Relaxed surfaces of BiSb3Te6 (R3m)

Miller indices refer to the conventional cell with roughly a = 4.4 Å, c = 61.7 Å. A slab's termination, or an adsorbate's site, needn't be the most stable one. Unless it was free, the lattice is the bulk crystal's, which may come from another functional.

A (11-20) slab (5 Bi, 15 Sb and 30 Te atoms), relaxed in r2SCAN+rVV10 with the first 10 atoms held:
50
Lattice="7.4663 0 0 2.4888 20.7527 0 0 0 23.0813" pbc="T T F"
Te 2.489 1.729 11.541
Te 4.978 4.726 11.541
Sb 7.466 6.409 11.541
Te 2.489 8.376 11.541
Sb 4.978 10.339 11.541
Te 7.466 12.025 11.541
Te 2.489 14.999 11.541
Sb 4.978 16.675 11.541
Te 7.466 18.643 11.541
Bi 2.489 20.722 11.541
Te 2.562 1.57 7.084
Te 4.899 4.771 7.317
Te 2.507 8.376 7.296
Te 7.539 11.926 7.264
Te 2.413 15.037 7.328
Te 7.497 18.647 7.252
Bi 2.607 20.697 7.334
Sb 7.239 6.287 7.414
Sb 5.162 10.402 7.417
Sb 4.732 16.548 7.422
Sb 1.351 10.279 9.245
Te 3.749 18.655 9.243
Bi 6.301 20.731 9.2
Te 6.316 1.701 9.34
Sb 3.61 6.495 9.271
Te 6.235 8.368 9.264
Sb 8.587 16.805 9.267
Te 1.196 4.744 9.388
Te 3.811 11.998 9.389
Te 6.182 15.037 9.411
Te 6.316 1.701 13.741
Te 1.196 4.744 13.693
Te 3.811 11.998 13.692
Te 6.182 15.037 13.67
Sb 3.61 6.495 13.81
Te 6.235 8.368 13.817
Sb 1.351 10.279 13.837
Sb 8.587 16.805 13.815
Te 3.749 18.655 13.838
Bi 6.301 20.731 13.881
Sb 7.239 6.287 15.667
Sb 5.162 10.402 15.664
Sb 4.732 16.548 15.659
Bi 2.607 20.697 15.748
Te 4.899 4.771 15.765
Te 2.507 8.376 15.785
Te 7.539 11.926 15.817
Te 2.413 15.037 15.754
Te 7.497 18.647 15.829
Te 2.562 1.57 15.998

A (1 0 -1 10) slab (4 Bi, 12 Sb and 24 Te atoms), relaxed in r2SCAN+rVV10 with the first 20 atoms held:
40
Lattice="4.3107 0 0 0 24.1976 0 0 0 24.5801" pbc="T T F"
Te 2.155 23.771 10.432
Te 0 11.584 10.485
Sb 0 1.657 10.633
Te 2.155 3.984 10.689
Sb 0 6.308 10.747
Sb 2.155 13.661 10.69
Te 0 15.989 10.745
Bi 2.155 18.412 10.743
Te 2.155 8.394 10.947
Te 0 20.561 10.905
Te 0 1.493 13.633
Te 2.155 13.504 13.686
Sb 2.155 3.577 13.835
Te 0 5.904 13.89
Sb 2.155 8.227 13.948
Sb 0 15.581 13.892
Te 2.155 17.909 13.947
Bi 0 20.331 13.945
Te 0 10.313 14.148
Te 2.155 22.481 14.107
Te 0 21.69 7.389
Te 0 2.003 7.54
Te 2.155 9.467 7.456
Sb 0 11.381 7.612
Te 2.155 13.95 7.561
Sb 2.155 23.6 7.566
Sb 2.155 4.111 7.808
Bi 0 16.15 7.788
Te 2.155 18.465 7.809
Te 0 6.37 7.916
Te 2.155 3.52 16.661
Te 0 15.539 16.728
Sb 0 5.768 16.773
Sb 2.155 17.787 16.822
Te 2.155 7.88 17.042
Sb 0 10.462 17.017
Te 0 19.91 17.121
Bi 2.155 22.618 17.065
Te 2.155 12.373 17.207
Te 0 0.403 17.271

A (10-17) slab (4 Bi, 12 Sb and 24 Te atoms), relaxed in r2SCAN+rVV10 with the first 16 atoms held:
40
Lattice="4.3107 0 0 -2.1553 22.5067 0 0 0 28.2324" pbc="T T F"
Te 2.155 12.855 11.557
Bi 0 15.254 11.9
Te 2.155 17.359 12.366
Te 0 20.603 12.353
Sb 0 0.13 12.849
Te 2.155 2.426 13.235
Sb 0 4.718 13.623
Te 2.155 6.754 14.118
Te 0 9.977 14.114
Sb 2.155 12.004 14.613
Te 0 14.3 14.999
Bi 2.155 16.699 15.342
Te 0 18.804 15.808
Te 2.155 22.048 15.796
Sb 2.155 1.575 16.292
Te 0 3.871 16.678
Te 0.001 6.758 7.398
Sb 2.156 8.602 7.848
Te 0.002 11.214 8.078
Bi 2.157 13.426 8.661
Te 0.002 15.692 8.978
Te 2.156 19 9.033
Sb 0.001 20.862 9.49
Te 0.001 0.938 9.822
Sb 2.156 2.979 10.397
Te 2.155 8.429 10.734
Te 0.002 5.218 10.84
Sb 0.001 10.481 11.011
Sb 2.154 6.242 17.177
Te 2.154 11.543 17.413
Te 0 8.298 17.486
Sb -0.001 13.762 17.831
Te 2.155 15.825 18.43
Bi -0.002 18.514 18.754
Te 2.153 1.144 19.103
Te 2.154 20.454 19.23
Sb -0.002 3.341 19.502
Te 2.154 5.445 20.103
Sb -0.001 8.049 20.361
Te 2.154 9.884 20.847
